Relaxed surfaces of MgCd2PI3 (Pm)

Miller indices refer to the conventional cell with roughly a = 7.4 Å, b = 4.5 Å, c = 7.9 Å, beta = 90.5°. A slab's termination, or an adsorbate's site, needn't be the most stable one. Unless it was free, the lattice is the bulk crystal's, which may come from another functional.

A (001) slab (4 Cd, 6 I, 2 Mg and 2 P atoms), relaxed in r2SCAN+rVV10 with the first 7 atoms held:
14
Lattice="4.4206 0 0 0 7.2185 0 0 0 27.224" pbc="T T F"
Cd 0 3.811 10.658
I 0 1.025 11.179
I 2.21 4.742 12.322
I 2.21 1.026 14.902
Cd 2.21 4.053 15.239
P 0 4.744 16.104
Mg 0 7.199 16.351
I 2.21 0.911 7.177
Cd 2.21 3.8 7.857
P 0 4.705 8.301
Mg 0 7.143 8.732
Cd 0 3.886 18.468
I 0 1.034 18.809
I 2.21 4.694 20.04

A (010) slab (16 Cd, 24 I, 8 Mg and 8 P atoms), relaxed in r2SCAN+rVV10 with the first 34 atoms held:
56
Lattice="7.2185 0 0 -0.0687 15.4239 0 0 0 32.0623" pbc="T T F"
I 4.742 3.698 11.611
I 1.026 6.278 11.611
Cd 4.053 6.615 11.611
I 4.708 11.41 11.611
I 0.991 13.99 11.611
Cd 4.019 14.327 11.611
Mg 0.015 0.015 13.821
Cd 3.811 2.034 13.821
I 1.025 2.555 13.821
P 4.744 7.48 13.821
Mg -0.019 7.727 13.821
Cd 3.777 9.746 13.821
I 0.991 10.267 13.821
P 4.709 15.192 13.821
I 4.742 3.698 16.031
I 1.026 6.278 16.031
Cd 4.053 6.615 16.031
I 4.708 11.41 16.031
I 0.991 13.99 16.031
Cd 4.019 14.327 16.031
Mg 0.015 0.015 18.241
Cd 3.811 2.034 18.241
I 1.025 2.555 18.241
P 4.744 7.48 18.241
Mg -0.019 7.727 18.241
Cd 3.777 9.746 18.241
I 0.991 10.267 18.241
P 4.709 15.192 18.241
I 4.742 3.698 20.452
I 1.026 6.278 20.452
Cd 4.053 6.615 20.452
I 4.708 11.41 20.452
I 0.991 13.99 20.452
Cd 4.019 14.327 20.452
I 4.478 11.199 7.094
I 0.85 13.954 7.164
Cd 3.504 13.58 8
P 4.575 7.123 9.237
I 0.877 2.55 9.325
Cd 3.723 9.413 9.323
Mg 7.143 15.336 9.338
I 0.953 10.205 9.392
P 4.661 15.246 9.366
Cd 3.507 1.88 9.816
Mg 6.777 7.917 9.832
Mg 6.811 0.205 22.23
Cd 3.472 9.592 22.246
Cd 3.757 1.701 22.739
I 0.988 2.493 22.67
P 4.696 7.534 22.696
Mg 7.178 7.624 22.724
I 0.843 10.262 22.737
P 4.541 14.835 22.825
Cd 3.539 5.868 24.062
I 0.885 6.242 24.898
I 4.513 3.487 24.969

A (001) slab (8 Cd, 12 I, 4 Mg and 4 P atoms), relaxed in r2SCAN+rVV10 with the first 10 atoms held:
28
Lattice="7.2185 0 0 0 8.8411 0 0 0 29.8039" pbc="T T F"
Cd 3.811 0 13.238
Cd 3.811 4.421 13.238
I 1.025 0 13.759
I 1.025 4.421 13.759
I 4.742 2.21 14.902
I 4.742 6.631 14.902
I 1.026 2.21 17.482
I 1.026 6.631 17.482
Cd 4.053 2.21 17.819
Cd 4.053 6.631 17.819
I 4.573 2.21 7.034
Cd 4.201 2.21 9.675
I 1.075 2.21 9.779
I 1.152 6.631 9.83
Cd 4.234 6.631 10.452
P 4.792 0.104 10.996
P 4.792 4.317 10.996
Mg 0.035 0.023 11.156
Mg 0.035 4.398 11.156
P 4.754 0.008 18.748
P 4.754 4.412 18.748
Mg 0.003 0.001 18.915
Mg 0.003 4.42 18.915
Cd 3.674 4.82 20.878
Cd 3.674 8.442 20.878
I 0.966 0.03 21.503
I 0.966 4.39 21.503
I 4.47 6.631 22.899

A (10-2) slab (8 Cd, 12 I, 4 Mg and 4 P atoms), relaxed in r2SCAN+rVV10 with the first 16 atoms held:
28
Lattice="4.4206 0 0 0 16.3374 0 0 0 30.7957" pbc="T T F"
Mg 0 3.59 11.613
Cd 0 15.627 11.625
I 0 11.474 13.258
I 2.21 3.353 13.383
I 2.21 7.657 14.005
P 0 15.845 14.079
Cd 2.21 0.525 14.515
Cd 0 9.264 15.032
Mg 0 13.563 15.021
I 0 5.11 16.665
I 2.21 13.326 16.791
I 2.21 1.294 17.412
P 0 9.481 17.486
Cd 2.21 10.498 17.923
Cd 0 2.9 18.44
Mg 0 7.2 18.428
I 2.21 4.369 6.68
Cd 0 4.703 8.382
I 0 1.701 9.704
I 2.21 14.369 10.332
P 0 5.857 10.566
Cd 2.21 6.591 11.266
I 0 14.953 19.895
I 2.21 6.962 20.18
P 0 2.978 20.915
Cd 2.21 3.92 21.099
Mg 0 0.518 21.741
I 2.21 0.545 23.437

A (10-1) slab (6 Cd, 9 I, 3 Mg and 3 P atoms), relaxed in r2SCAN+rVV10 with the first 11 atoms held:
21
Lattice="4.4206 0 0 0 10.5397 0 0 0 31.029" pbc="T T F"
Mg 0 5.598 11.523
I 2.21 10.221 12.472
Cd 0 1.533 12.925
I 2.21 5.946 13.275
P 0 2.532 15.176
Cd 2.21 3.636 15.261
I 0 8.671 15.813
Mg 0 0.678 16.805
I 2.21 5.301 17.754
Cd 0 7.153 18.207
I 2.21 1.026 18.557
I 2.21 4.641 6.608
Cd 0 5.677 8.015
P 0 7.378 9.776
Cd 2.21 8.287 10.324
I 0 3.077 10.433
Cd 2.21 9.075 20.363
P 0 8.088 20.491
I 0 3.71 20.905
Mg 0 6.09 22.119
I 2.21 6.615 23.709
